Relaxed structures from a DFT study of F in place of O at the 180° domain wall on (100) in polar orthorhombic (Pca21) Hf0.5Zr0.5O2

They can include metastable forms and reference structures, such as a clean host or a free molecule. Learned potentials proposed many of the starting structures, and made any amorphous part.

The defect with the wall at one place (FHf32O127Zr32, charge +1), relaxed in r2SCAN+rVV10:
192
Lattice="5.0629 5.039 0 -5.0629 5.039 0 -0.0854 -0.0874 41.9046" pbc="T T T"
Hf -4.962 4.951 0.171
Hf 0.1 4.951 0.171
O -2.841 5.795 0.581
O 2.222 5.795 0.581
O -1.237 8.483 1.25
O -1.238 3.445 1.25
O 1.277 3.606 1.361
O 1.278 8.645 1.361
O -0.488 0.816 1.918
O -0.488 5.855 1.918
Zr -2.431 4.917 2.45
Zr 2.632 4.918 2.45
Hf 0.057 2.582 2.781
Hf 0.057 7.621 2.781
O -3.117 6.666 3.224
O 1.946 6.666 3.223
O -1.184 3.954 3.852
O 3.879 3.953 3.852
O -3.735 3.941 3.99
O 1.328 3.941 3.99
O -0.609 1.577 4.511
O -0.609 6.615 4.511
Zr -2.469 2.566 5.058
Zr -2.469 7.605 5.058
Hf 0.062 4.907 5.397
Hf 0.062 9.946 5.396
O -3.16 5.881 5.876
O 1.903 5.881 5.876
O -1.199 3.537 6.455
O -1.199 8.575 6.455
O 1.316 3.538 6.618
O 1.316 8.577 6.618
O -0.626 0.867 7.136
O -0.626 5.905 7.136
Zr -2.478 4.912 7.679
Zr 2.586 4.913 7.679
Hf 0.049 2.57 8.014
Hf 0.049 7.609 8.014
O -3.175 6.633 8.508
O 1.888 6.633 8.508
O -1.211 3.933 9.076
O 3.852 3.933 9.076
O -3.758 3.939 9.239
O 1.305 3.939 9.239
O -0.634 1.567 9.766
O -0.634 6.606 9.766
Zr -2.492 2.556 10.297
Zr -2.492 7.595 10.296
Hf 0.04 4.899 10.633
Hf 0.04 9.938 10.633
O -3.179 5.869 11.131
O 1.884 5.869 11.131
O -1.222 3.534 11.7
O -1.222 8.573 11.701
O 1.292 3.522 11.852
O 1.292 8.56 11.851
O -0.63 0.848 12.411
O -0.63 5.887 12.411
Zr -2.501 4.902 12.914
Zr 2.562 4.901 12.914
Hf 0.034 2.567 13.251
Hf 0.034 7.606 13.251
O -3.159 6.654 13.733
O 1.903 6.654 13.734
O -1.242 3.907 14.331
O 3.82 3.907 14.331
O -3.791 3.959 14.443
O 1.272 3.959 14.443
O -0.549 1.607 15.088
O -0.549 6.645 15.088
Zr -2.523 2.543 15.522
Zr 2.54 2.544 15.522
Hf 0.047 4.875 15.851
Hf 0.047 9.914 15.852
O -2.903 5.726 16.249
O 2.161 5.726 16.249
O 1.175 3.316 17.01
O -1.342 3.646 17.005
O 1.175 8.355 17.011
O -1.342 8.684 17.005
O 0.155 0.71 17.737
O 0.157 5.749 17.736
Zr -2.743 4.886 18.132
Zr 2.319 4.887 18.132
Hf -0.182 2.553 18.458
Hf -0.181 7.59 18.457
O -2.152 6.682 18.89
O 2.91 6.682 18.892
O -3.977 3.959 19.57
O 1.085 3.96 19.567
O -1.433 3.917 19.69
O 3.629 3.915 19.691
O 0.449 1.597 20.252
O 0.449 6.64 20.253
Zr 2.339 2.559 20.73
Zr 2.34 7.597 20.732
Hf -0.181 4.896 21.07
Hf 4.882 4.888 21.066
O -2.044 5.865 21.573
O 3.023 5.862 21.573
O 1.078 3.53 22.156
O 1.077 8.565 22.172
O -1.442 3.526 22.313
O -1.437 8.563 22.328
O 0.494 0.844 22.85
O 0.487 5.892 22.864
Zr -2.715 4.911 23.343
Zr 2.354 4.91 23.352
Hf -0.174 2.551 23.672
Hf -0.176 7.607 23.706
O -2.01 6.62 24.233
O 3.045 6.625 24.221
O -3.979 3.932 24.8
O 1.076 3.918 24.753
O -1.439 3.93 24.917
O 3.624 3.937 24.96
O 0.502 1.583 25.476
O 0.517 6.598 25.514
Zr 2.357 2.563 25.997
Zr 2.364 7.589 25.994
Hf -0.2 4.854 26.229
Hf 4.907 4.904 26.326
O -1.963 5.902 26.85
O 3.043 5.883 26.863
O 1.103 3.643 27.392
O 1.101 8.56 27.445
O -1.405 3.56 27.548
O -1.404 8.584 27.581
O 0.543 0.892 28.072
F 0.497 5.945 28.101
Zr -2.666 4.946 28.63
Zr 2.458 4.893 28.66
Hf -0.145 2.595 28.958
Hf -0.151 7.739 29.044
O 3.069 6.656 29.443
O -1.953 6.662 29.466
O 1.124 3.979 29.997
O -3.943 4.008 30.059
O -1.394 3.959 30.175
O 3.681 3.975 30.186
O 0.533 1.615 30.701
O 0.56 6.625 30.652
Zr -2.656 2.593 31.276
Zr 2.38 2.573 31.285
Hf -0.135 4.936 31.598
Hf 4.943 4.959 31.642
O -1.975 5.904 32.075
O 3.097 5.911 32.078
O 1.119 3.57 32.638
O 1.126 8.598 32.653
O -1.387 3.568 32.806
O -1.394 8.607 32.804
O 0.565 0.908 33.328
O 0.548 5.944 33.306
Zr -2.654 4.928 33.91
Zr 2.396 4.937 33.9
Hf -0.137 2.598 34.24
Hf -0.136 7.632 34.233
O -1.973 6.659 34.699
O 3.089 6.661 34.697
O -3.94 3.963 35.271
O 1.121 3.964 35.267
O -1.392 3.962 35.433
O 3.669 3.964 35.428
O 0.54 1.592 35.959
O 0.544 6.627 35.953
Zr -2.667 2.585 36.523
Zr 2.397 2.587 36.521
Hf -0.133 4.93 36.863
Hf 4.929 4.928 36.859
O -1.985 5.893 37.323
O 3.077 5.891 37.323
O 1.125 3.562 37.898
O 1.124 8.6 37.898
O -1.396 3.543 38.032
O -1.396 8.581 38.031
O 0.501 0.86 38.616
O 0.502 5.901 38.616
Zr -2.645 4.92 39.137
Zr 2.419 4.92 39.137
Hf -0.167 2.589 39.47
Hf -0.167 7.629 39.471
O -2.123 6.726 39.91
O 2.94 6.726 39.91
O -3.864 3.867 40.531
O 1.199 3.867 40.531
O -1.32 4.082 40.631
O 3.743 4.082 40.631
O 0.168 1.672 41.267
O 0.168 6.711 41.267
Zr -2.655 2.534 41.75
Zr 2.407 2.534 41.75

The defect with the wall at one place (FHf32O127Zr32, charge +1), relaxed in r2SCAN+rVV10:
192
Lattice="5.0629 5.039 0 -5.0629 5.039 0 -0.0854 -0.0874 41.9046" pbc="T T T"
Hf -4.941 4.925 0.141
Hf 0.122 4.924 0.141
O -2.804 5.773 0.586
O 2.259 5.772 0.586
O -1.217 3.412 1.252
O -1.217 8.451 1.253
O 1.3 3.582 1.361
O 1.3 8.621 1.362
O -0.453 0.783 1.925
O -0.453 5.822 1.925
Zr -2.399 4.891 2.418
Zr 2.663 4.891 2.418
Hf 0.086 2.556 2.752
Hf 0.085 7.594 2.751
O -3.084 6.639 3.235
O 1.978 6.639 3.233
O -1.151 3.925 3.85
O 3.911 3.923 3.853
O -3.702 3.918 3.994
O 1.36 3.921 3.992
O -0.574 1.551 4.521
O -0.574 6.594 4.522
Zr -2.433 2.541 5.026
Zr -2.435 7.58 5.028
Hf 0.096 4.882 5.37
Hf 0.096 9.913 5.367
O -3.128 5.86 5.891
O 1.939 5.861 5.891
O -1.163 3.518 6.447
O -1.162 8.552 6.463
O 1.356 3.511 6.615
O 1.352 8.548 6.629
O -0.591 0.836 7.143
O -0.582 5.884 7.158
Zr 2.627 4.898 7.643
Zr -2.441 4.897 7.653
Hf 0.088 2.537 7.97
Hf 0.089 7.593 8.006
O -3.138 6.608 8.527
O 1.919 6.604 8.538
O -1.162 3.902 9.049
O 3.894 3.918 9.097
O 1.354 3.916 9.218
O -3.71 3.923 9.261
O -0.593 1.566 9.773
O -0.607 6.582 9.81
Zr -2.443 2.549 10.297
Zr -2.452 7.575 10.295
Hf 0.114 4.841 10.528
Hf 0.069 9.929 10.626
O -3.134 5.872 11.165
O 1.873 5.89 11.151
O -1.19 3.632 11.69
O -1.188 8.548 11.743
O 1.318 3.547 11.849
O 1.317 8.573 11.882
O -0.634 0.882 12.371
F -0.585 5.934 12.398
Zr 2.579 4.936 12.93
Zr -2.547 4.882 12.961
Hf 0.058 2.584 13.258
Hf 0.063 7.728 13.344
O -3.158 6.644 13.744
O 1.864 6.65 13.767
O -1.212 3.969 14.295
O 3.855 3.997 14.359
O 1.306 3.947 14.476
O -3.768 3.964 14.488
O -0.623 1.604 14.999
O -0.65 6.614 14.951
Zr -2.467 2.564 15.586
Zr 2.568 2.584 15.576
Hf -5.03 4.949 15.941
Hf 0.048 4.927 15.898
O -3.186 5.904 16.378
O 1.885 5.897 16.375
O -1.207 3.561 16.937
O -1.213 8.59 16.952
O 1.301 3.561 17.109
O 1.306 8.601 17.107
O -0.656 0.901 17.625
O -0.639 5.936 17.602
Zr -2.483 4.931 18.201
Zr 2.567 4.922 18.212
Hf 0.047 2.591 18.539
Hf 0.046 7.624 18.533
O 1.88 6.649 19
O -3.182 6.651 18.999
O -1.209 3.958 19.565
O 3.853 3.958 19.57
O -3.757 3.953 19.735
O 1.304 3.95 19.74
O -0.638 1.583 20.249
O -0.642 6.617 20.242
Zr -2.487 2.581 20.824
Zr 2.578 2.578 20.827
Hf -5.016 4.925 21.156
Hf 0.046 4.927 21.16
O -3.177 5.895 21.625
O 1.884 5.896 21.625
O -1.21 3.554 22.193
O -1.209 8.591 22.193
O 1.305 3.554 22.361
O 1.305 8.592 22.36
O -0.633 0.885 22.881
O -0.635 5.926 22.88
Zr -2.487 4.925 23.445
Zr 2.577 4.925 23.445
Hf 0.051 2.583 23.779
Hf 0.051 7.623 23.779
O -3.168 6.654 24.247
O 1.895 6.654 24.248
O -1.209 3.951 24.819
O 3.854 3.951 24.82
O -3.758 3.956 24.976
O 1.305 3.956 24.976
O -0.614 1.591 25.527
O -0.615 6.63 25.526
Zr -2.483 2.579 26.063
Zr 2.579 2.58 26.063
Hf -5.008 4.917 26.398
Hf 0.055 4.917 26.398
O -3.134 5.862 26.851
O 1.928 5.862 26.851
O -1.217 3.568 27.449
O -1.217 8.607 27.449
O 1.296 3.523 27.568
O 1.297 8.562 27.568
O -0.521 0.832 28.206
O -0.521 5.871 28.206
Zr -2.494 4.928 28.672
Zr 2.569 4.928 28.672
Hf 0.082 2.598 28.998
Hf 0.083 7.637 28.999
O -2.874 6.786 29.366
O 2.189 6.786 29.366
O -1.309 3.822 30.122
O 3.754 3.822 30.122
O -3.855 4.151 30.136
O 1.208 4.151 30.136
O 0.187 1.715 30.856
O 0.187 6.754 30.857
Zr -2.701 2.575 31.28
Zr 2.362 2.575 31.28
Hf -0.145 4.912 31.605
Hf 4.918 4.912 31.605
O -2.115 5.814 32.003
O 2.947 5.815 32.003
O 1.125 3.498 32.693
O 1.125 8.537 32.693
O -1.392 3.546 32.806
O -1.392 8.585 32.806
O 0.489 0.821 33.37
O 0.489 5.86 33.37
Zr -2.681 4.897 33.878
Zr 2.382 4.897 33.878
Hf -0.14 2.563 34.214
Hf -0.141 7.602 34.214
O -2.004 6.638 34.679
O 3.059 6.638 34.679
O -3.94 3.929 35.288
O 1.123 3.929 35.288
O -1.394 3.932 35.43
O 3.669 3.932 35.431
O 0.529 1.568 35.976
O 0.529 6.607 35.976
Zr -2.666 2.551 36.491
Zr 2.397 2.551 36.491
Hf -0.127 4.889 36.834
Hf -0.127 9.928 36.833
O -1.983 5.856 37.322
O 3.08 5.856 37.322
O 1.135 3.527 37.906
O 1.135 8.566 37.906
O -1.387 3.504 38.031
O -1.387 8.543 38.031
O 0.511 0.822 38.625
O 0.512 5.86 38.625
Zr -2.632 4.889 39.103
Zr 2.431 4.889 39.103
Hf -0.147 2.558 39.442
Hf -0.147 7.597 39.443
O -2.1 6.69 39.914
O 2.963 6.69 39.914
O -3.848 3.842 40.533
O 1.215 3.842 40.533
O -1.306 4.047 40.633
O 3.757 4.048 40.634
O 0.202 1.647 41.27
O 0.202 6.686 41.27
Zr -2.634 2.51 41.717
Zr 2.429 2.511 41.717

The defect with the wall at one place (FHf32O127Zr32, charge +1), relaxed in r2SCAN+rVV10:
192
Lattice="5.0629 5.039 0 -5.0629 5.039 0 -0.0854 -0.0874 41.9046" pbc="T T T"
Hf -4.964 4.947 0.162
Hf 0.098 4.946 0.162
O -2.839 5.791 0.583
O 2.223 5.791 0.583
O -1.241 3.438 1.252
O -1.241 8.476 1.252
O 1.275 3.601 1.362
O 1.275 8.641 1.362
O -0.488 0.809 1.921
O -0.488 5.847 1.921
Zr -2.432 4.913 2.44
Zr 2.631 4.912 2.439
Hf 0.055 2.577 2.772
Hf 0.055 7.616 2.772
O -3.119 6.66 3.228
O 1.945 6.661 3.228
O -1.185 3.947 3.853
O 3.877 3.947 3.853
O -3.737 3.937 3.992
O 1.326 3.937 3.992
O -0.611 1.572 4.515
O -0.611 6.611 4.515
Zr -2.471 2.561 5.048
Zr -2.471 7.6 5.048
Hf 0.059 4.901 5.388
Hf 0.059 9.94 5.388
O -3.162 5.877 5.882
O 1.901 5.877 5.882
O -1.202 3.533 6.457
O -1.202 8.572 6.457
O 1.314 3.531 6.62
O 1.314 8.57 6.62
O -0.628 0.861 7.142
O -0.628 5.9 7.142
Zr -2.481 4.909 7.669
Zr 2.583 4.909 7.669
Hf 0.046 2.567 8.006
Hf 0.046 7.606 8.006
O -3.179 6.628 8.514
O 1.885 6.628 8.514
O -1.215 3.928 9.079
O 3.848 3.928 9.08
O -3.761 3.937 9.242
O 1.302 3.937 9.241
O -0.637 1.564 9.773
O -0.637 6.603 9.773
Zr -2.496 2.552 10.288
Zr -2.495 7.59 10.289
Hf 0.035 4.893 10.626
Hf 0.036 9.933 10.627
O -3.182 5.864 11.138
O 1.88 5.865 11.138
O -1.226 3.531 11.705
O -1.226 8.57 11.705
O 1.287 3.514 11.853
O 1.288 8.554 11.855
O -0.633 0.843 12.419
O -0.633 5.881 12.418
Zr -2.505 4.899 12.907
Zr 2.556 4.899 12.905
Hf 0.029 2.565 13.246
Hf 0.03 7.602 13.244
O -3.164 6.651 13.739
O 1.901 6.652 13.739
O -1.247 3.902 14.337
O 3.816 3.902 14.337
O -3.795 3.956 14.448
O 1.267 3.96 14.443
O -0.553 1.602 15.1
O -0.551 6.643 15.094
Zr -2.527 2.54 15.518
Zr 2.536 2.541 15.514
Hf 0.041 4.872 15.849
Hf 0.037 9.903 15.843
O -2.906 5.724 16.253
O 2.161 5.72 16.254
O 1.171 3.308 17.002
O -1.347 3.647 17.007
O 1.171 8.349 17.021
O -1.343 8.675 17.017
O 0.158 0.691 17.745
O 0.157 5.75 17.749
Zr -2.759 4.889 18.122
Zr 2.321 4.883 18.127
Hf -0.183 2.535 18.436
Hf -0.185 7.59 18.471
O -2.151 6.675 18.911
O 2.909 6.675 18.899
O 1.078 3.943 19.541
O -3.978 3.959 19.593
O -1.44 3.907 19.666
O 3.625 3.913 19.71
O 0.439 1.616 20.259
O 0.458 6.626 20.292
Zr 2.345 7.59 20.748
Zr 2.334 2.566 20.751
Hf -0.214 4.849 20.982
Hf 4.892 4.899 21.081
O -2.005 5.884 21.572
O 3.005 5.867 21.591
O 1.089 3.636 22.157
O 1.09 8.549 22.209
O -1.418 3.558 22.299
O -1.417 8.583 22.331
O 0.519 0.88 22.831
F 0.467 5.934 22.856
Zr -2.681 4.944 23.38
Zr 2.444 4.89 23.41
Hf -0.156 2.594 23.71
Hf -0.16 7.738 23.796
O -1.968 6.661 24.207
O 3.055 6.656 24.186
O -3.95 4.007 24.814
O 1.116 3.979 24.751
O -1.402 3.956 24.926
O 3.672 3.973 24.936
O 0.55 6.623 25.401
O 0.524 1.614 25.451
Zr -2.664 2.592 26.026
Zr 2.372 2.572 26.036
Hf -0.142 4.934 26.348
Hf 4.935 4.957 26.392
O -1.981 5.904 26.823
O 3.09 5.911 26.826
O 1.113 3.567 27.388
O 1.119 8.595 27.403
O -1.395 3.568 27.559
O -1.401 8.607 27.557
O 0.562 0.907 28.074
O 0.545 5.942 28.051
Zr -2.661 4.927 28.661
Zr 2.389 4.937 28.651
Hf -0.14 2.596 28.988
Hf -0.14 7.63 28.982
O 3.09 6.656 29.449
O -1.972 6.653 29.45
O -3.946 3.963 30.02
O 1.116 3.963 30.016
O -1.398 3.955 30.19
O 3.663 3.957 30.186
O 0.547 1.587 30.696
O 0.551 6.62 30.689
Zr -2.67 2.582 31.277
Zr 2.394 2.584 31.274
Hf -0.137 4.931 31.609
Hf 4.925 4.93 31.605
O -1.973 5.902 32.077
O 3.088 5.901 32.077
O 1.118 3.557 32.642
O 1.117 8.595 32.643
O -1.397 3.559 32.813
O -1.397 8.597 32.812
O 0.547 0.891 33.325
O 0.548 5.931 33.324
Zr -2.668 4.928 33.896
Zr 2.396 4.928 33.896
Hf -0.14 2.585 34.228
Hf -0.14 7.625 34.229
O -1.977 6.651 34.702
O 3.086 6.651 34.702
O -3.944 3.952 35.269
O 1.119 3.952 35.269
O -1.397 3.956 35.433
O 3.666 3.956 35.433
O 0.539 1.583 35.961
O 0.539 6.622 35.961
Zr -2.669 2.579 36.513
Zr 2.393 2.578 36.513
Hf -0.137 4.92 36.851
Hf 4.926 4.92 36.851
O -1.986 5.886 37.326
O 3.076 5.886 37.326
O 1.121 3.555 37.899
O 1.122 8.594 37.899
O -1.399 3.534 38.033
O -1.399 8.573 38.033
O 0.5 0.853 38.62
O 0.5 5.891 38.62
Zr -2.647 4.913 39.127
Zr 2.416 4.914 39.127
Hf -0.167 2.583 39.462
Hf -0.168 7.621 39.462
O -2.123 6.718 39.913
O 2.941 6.717 39.913
O -3.867 3.862 40.532
O 1.196 3.862 40.532
O -1.323 4.074 40.633
O 3.74 4.074 40.633
O 0.171 1.668 41.27
O 0.169 6.707 41.27
Zr -2.658 2.53 41.74
Zr 2.405 2.53 41.739

The defect with the wall at one place (FHf32O127Zr32, charge +1), relaxed in r2SCAN+rVV10:
192
Lattice="5.0629 5.039 0 -5.0629 5.039 0 -0.0854 -0.0874 41.9046" pbc="T T T"
Hf -4.963 4.945 0.162
Hf 0.099 4.945 0.162
O -2.835 5.79 0.584
O 2.225 5.791 0.584
O -1.239 3.437 1.252
O -1.239 8.476 1.252
O 1.277 3.602 1.362
O 1.277 8.641 1.362
O -0.485 0.809 1.92
O -0.484 5.847 1.923
Zr -2.428 4.913 2.44
Zr 2.634 4.913 2.44
Hf 0.059 2.577 2.772
Hf 0.058 7.616 2.772
O -3.115 6.661 3.228
O 1.949 6.661 3.228
O -1.181 3.949 3.853
O 3.882 3.949 3.853
O -3.732 3.938 3.992
O 1.331 3.938 3.992
O -0.607 1.574 4.514
O -0.606 6.613 4.515
Zr -2.465 2.563 5.048
Zr -2.465 7.602 5.048
Hf 0.065 4.903 5.388
Hf 0.065 9.942 5.388
O -3.157 5.88 5.882
O 1.905 5.88 5.882
O -1.195 3.535 6.456
O -1.195 8.574 6.456
O 1.321 3.535 6.62
O 1.321 8.574 6.62
O -0.622 0.864 7.139
O -0.622 5.903 7.139
Zr -2.472 4.912 7.669
Zr 2.591 4.912 7.669
Hf 0.054 2.569 8.005
Hf 0.053 7.608 8.005
O -3.173 6.629 8.516
O 1.89 6.629 8.516
O -1.205 3.931 9.077
O 3.858 3.932 9.077
O -3.751 3.938 9.245
O 1.312 3.939 9.245
O -0.634 1.566 9.766
O -0.634 6.604 9.766
Zr -2.484 2.556 10.289
Zr -2.484 7.595 10.289
Hf 0.044 4.899 10.625
Hf 0.044 9.939 10.625
O -3.181 5.877 11.143
O 1.88 5.877 11.144
O -1.215 3.537 11.702
O -1.215 8.576 11.702
O 1.3 3.525 11.865
O 1.301 8.565 11.867
O -0.639 0.86 12.399
O -0.639 5.898 12.399
Zr -2.494 4.909 12.908
Zr 2.567 4.909 12.907
Hf 0.036 2.568 13.247
Hf 0.038 7.604 13.246
O -3.184 6.633 13.765
O 1.88 6.632 13.767
O -1.225 3.926 14.33
O 3.838 3.925 14.329
O -3.772 3.941 14.481
O 1.289 3.948 14.478
O -0.634 1.573 15.047
O -0.631 6.614 15.047
Zr -2.502 2.557 15.528
Zr 2.56 2.559 15.526
Hf 0.03 4.892 15.869
Hf 0.03 9.922 15.863
O -3.163 5.845 16.365
O 1.899 5.845 16.374
O -1.244 3.556 16.96
O -1.241 8.583 16.966
O 1.272 3.493 17.061
O 1.269 8.536 17.079
O -0.542 0.793 17.721
O -0.559 5.855 17.74
Zr -2.538 4.925 18.135
Zr 2.548 4.909 18.133
Hf 0.042 2.569 18.452
Hf 0.061 7.617 18.49
O -2.936 6.766 18.896
O 2.183 6.77 18.884
O -1.347 3.821 19.615
O 3.72 3.789 19.65
O 1.171 4.132 19.606
O -3.887 4.141 19.661
O 0.108 1.732 20.372
O 0.207 6.726 20.402
Zr 2.305 2.586 20.772
Zr 2.329 7.6 20.774
Hf -0.208 4.857 20.992
Hf 4.887 4.912 21.089
O -2.127 5.84 21.508
O 2.877 5.81 21.545
O 1.087 3.595 22.188
O 1.098 8.515 22.239
O -1.415 3.582 22.304
O -1.413 8.596 22.324
O 0.468 0.842 22.857
F 0.407 5.889 22.885
Zr -2.701 4.933 23.379
Zr 2.428 4.879 23.414
Hf -0.171 2.588 23.715
Hf -0.171 7.732 23.794
O -1.995 6.663 24.184
O 3.023 6.658 24.165
O -3.961 4.002 24.823
O 1.105 3.975 24.762
O -1.414 3.946 24.928
O 3.662 3.964 24.936
O 0.529 6.621 25.407
O 0.505 1.611 25.457
Zr -2.68 2.586 26.025
Zr 2.36 2.566 26.034
Hf -0.153 4.924 26.351
Hf 4.924 4.949 26.394
O -1.997 5.895 26.816
O 3.074 5.901 26.82
O 1.104 3.558 27.393
O 1.109 8.587 27.407
O -1.405 3.562 27.56
O -1.411 8.6 27.557
O 0.548 0.898 28.078
O 0.531 5.933 28.054
Zr -2.671 4.922 28.662
Zr 2.379 4.93 28.651
Hf -0.149 2.591 28.99
Hf -0.148 7.624 28.984
O -1.984 6.649 29.449
O 3.079 6.651 29.448
O -3.954 3.958 30.022
O 1.107 3.958 30.018
O -1.406 3.95 30.192
O 3.655 3.952 30.187
O 0.538 1.582 30.699
O 0.541 6.616 30.691
Zr -2.677 2.576 31.278
Zr 2.387 2.578 31.276
Hf -0.144 4.925 31.611
Hf 4.918 4.924 31.607
O -1.981 5.896 32.077
O 3.08 5.895 32.077
O 1.112 3.553 32.644
O 1.111 8.59 32.645
O -1.404 3.553 32.815
O -1.403 8.592 32.813
O 0.54 0.886 33.326
O 0.541 5.927 33.325
Zr -2.674 4.925 33.898
Zr 2.391 4.924 33.898
Hf -0.144 2.581 34.23
Hf -0.145 7.621 34.23
O -1.982 6.648 34.703
O 3.081 6.648 34.703
O -3.949 3.949 35.271
O 1.115 3.949 35.27
O -1.401 3.953 35.434
O 3.662 3.953 35.434
O 0.536 1.58 35.962
O 0.535 6.618 35.962
Zr -2.672 2.576 36.514
Zr 2.39 2.575 36.514
Hf -0.139 4.916 36.853
Hf 4.924 4.916 36.853
O -1.989 5.882 37.327
O 3.074 5.882 37.327
O 1.12 3.552 37.9
O 1.12 8.591 37.9
O -1.401 3.531 38.034
O -1.401 8.57 38.034
O 0.498 0.85 38.62
O 0.499 5.89 38.62
Zr -2.648 4.912 39.128
Zr 2.415 4.913 39.128
Hf -0.167 2.582 39.463
Hf -0.169 7.62 39.462
O -2.123 6.717 39.913
O 2.942 6.716 39.915
O -3.866 3.86 40.532
O 1.196 3.862 40.532
O -1.323 4.073 40.633
O 3.74 4.073 40.633
O 0.175 1.667 41.269
O 0.169 6.706 41.27
Zr -2.657 2.529 41.74
Zr 2.406 2.529 41.74

The defect with the wall at one place (FHf32O127Zr32, charge +1), relaxed in r2SCAN+rVV10:
192
Lattice="5.0629 5.039 0 -5.0629 5.039 0 -0.0854 -0.0874 41.9046" pbc="T T T"
Hf -4.96 4.946 0.162
Hf 0.103 4.946 0.162
O -2.834 5.791 0.584
O 2.228 5.791 0.584
O -1.235 3.436 1.252
O -1.235 8.475 1.252
O 1.28 3.602 1.362
O 1.28 8.641 1.362
O -0.482 0.808 1.921
O -0.482 5.846 1.922
Zr -2.424 4.911 2.441
Zr 2.639 4.911 2.44
Hf 0.063 2.575 2.772
Hf 0.063 7.614 2.772
O -3.11 6.659 3.228
O 1.953 6.659 3.228
O -1.176 3.946 3.853
O 3.887 3.946 3.853
O -3.727 3.935 3.993
O 1.336 3.935 3.993
O -0.601 1.57 4.515
O -0.601 6.609 4.515
Zr -2.459 2.558 5.049
Zr -2.46 7.597 5.049
Hf 0.071 4.899 5.389
Hf 0.071 9.938 5.388
O -3.151 5.875 5.883
O 1.912 5.875 5.883
O -1.188 3.53 6.456
O -1.188 8.568 6.456
O 1.328 3.53 6.622
O 1.328 8.569 6.622
O -0.617 0.859 7.139
O -0.616 5.898 7.14
Zr -2.465 4.905 7.671
Zr 2.598 4.905 7.671
Hf 0.061 2.562 8.006
Hf 0.061 7.601 8.006
O -3.167 6.62 8.518
O 1.896 6.62 8.518
O -1.197 3.923 9.077
O 3.866 3.924 9.077
O -3.743 3.929 9.248
O 1.32 3.929 9.248
O -0.628 1.556 9.765
O -0.628 6.595 9.765
Zr -2.476 2.546 10.291
Zr -2.476 7.585 10.291
Hf 0.052 4.891 10.626
Hf 0.052 9.93 10.627
O -3.176 5.869 11.148
O 1.886 5.869 11.148
O -1.205 3.527 11.702
O -1.205 8.566 11.701
O 1.31 3.517 11.873
O 1.31 8.557 11.873
O -0.637 0.852 12.393
O -0.637 5.89 12.393
Zr -2.484 4.898 12.911
Zr 2.578 4.897 12.911
Hf 0.043 2.554 13.249
Hf 0.044 7.592 13.247
O -3.185 6.612 13.774
O 1.878 6.613 13.774
O -1.215 3.912 14.329
O 3.848 3.911 14.327
O -3.761 3.925 14.495
O 1.301 3.927 14.495
O -0.641 1.548 15.027
O -0.64 6.589 15.027
Zr -2.494 2.538 15.531
Zr -2.495 7.578 15.531
Hf 0.036 4.881 15.872
Hf 0.036 9.914 15.867
O -3.186 5.854 16.397
O 1.878 5.857 16.4
O -1.224 3.52 16.954
O -1.223 8.558 16.954
O 1.29 3.5 17.106
O 1.289 8.54 17.114
O -0.634 0.828 17.67
O -0.636 5.873 17.679
Zr -2.506 4.891 18.149
Zr 2.567 4.888 18.147
Hf 0.03 2.543 18.481
Hf 0.036 7.591 18.502
O -3.18 6.627 19.009
O 1.89 6.623 19.021
O -1.23 3.894 19.576
O 3.829 3.893 19.586
O -3.774 3.936 19.711
O 1.284 3.932 19.683
O -0.596 1.597 20.357
O -0.567 6.625 20.377
Zr -2.536 2.538 20.797
Zr 2.546 2.535 20.781
Hf 0.05 4.82 21.026
Hf -4.995 4.885 21.096
O -2.96 5.745 21.519
O 2.036 5.756 21.57
O -1.34 3.715 22.246
O -1.335 8.708 22.24
O 1.166 3.371 22.267
O 1.172 8.363 22.304
O 0.098 0.713 22.993
F 0.004 5.796 22.974
Zr -2.748 4.931 23.419
Zr 2.423 4.884 23.413
Hf -0.181 2.58 23.728
Hf -0.175 7.735 23.794
O -2.116 6.73 24.118
O 2.909 6.72 24.12
O -3.962 4.027 24.849
O 1.114 4.03 24.784
O -1.413 3.947 24.922
O 3.67 3.953 24.944
O 0.475 6.657 25.42
O 0.473 1.651 25.479
Zr -2.695 2.598 26.025
Zr 2.35 2.591 26.032
Hf -0.16 4.934 26.351
Hf 4.912 4.96 26.396
O -2.02 5.902 26.792
O 3.05 5.905 26.8
O 1.097 3.566 27.401
O 1.099 8.595 27.411
O -1.414 3.575 27.556
O -1.419 8.618 27.562
O 0.532 0.904 28.082
O 0.519 5.942 28.055
Zr -2.681 4.934 28.657
Zr 2.369 4.942 28.653
Hf -0.156 2.604 28.989
Hf -0.155 7.637 28.983
O -1.993 6.661 29.441
O 3.07 6.664 29.44
O -3.959 3.97 30.022
O 1.102 3.971 30.02
O -1.412 3.961 30.189
O 3.649 3.961 30.189
O 0.53 1.595 30.698
O 0.535 6.628 30.69
Zr -2.683 2.587 31.276
Zr 2.381 2.588 31.275
Hf -0.149 4.935 31.609
Hf 4.913 4.934 31.606
O -1.986 5.906 32.074
O 3.075 5.905 32.074
O 1.108 3.561 32.644
O 1.107 8.599 32.643
O -1.407 3.563 32.813
O -1.407 8.602 32.813
O 0.538 0.894 33.325
O 0.539 5.935 33.324
Zr -2.677 4.932 33.897
Zr 2.387 4.932 33.897
Hf -0.147 2.589 34.229
Hf -0.147 7.629 34.229
O -1.984 6.655 34.701
O 3.079 6.655 34.701
O -3.95 3.955 35.27
O 1.113 3.955 35.269
O -1.402 3.959 35.434
O 3.66 3.959 35.434
O 0.535 1.585 35.96
O 0.535 6.624 35.96
Zr -2.673 2.58 36.514
Zr 2.389 2.58 36.514
Hf -0.139 4.922 36.852
Hf 4.924 4.922 36.852
O -1.989 5.887 37.326
O 3.074 5.887 37.326
O 1.12 3.557 37.899
O 1.12 8.596 37.899
O -1.4 3.536 38.034
O -1.4 8.575 38.034
O 0.5 0.855 38.619
O 0.5 5.894 38.619
Zr -2.647 4.915 39.127
Zr 2.416 4.915 39.127
Hf -0.167 2.584 39.462
Hf -0.167 7.623 39.462
O -2.12 6.719 39.913
O 2.943 6.718 39.913
O -3.864 3.862 40.532
O 1.199 3.863 40.532
O -1.321 4.075 40.633
O 3.742 4.076 40.634
O 0.175 1.668 41.269
O 0.174 6.707 41.269
Zr -2.654 2.53 41.74
Zr 2.409 2.529 41.74
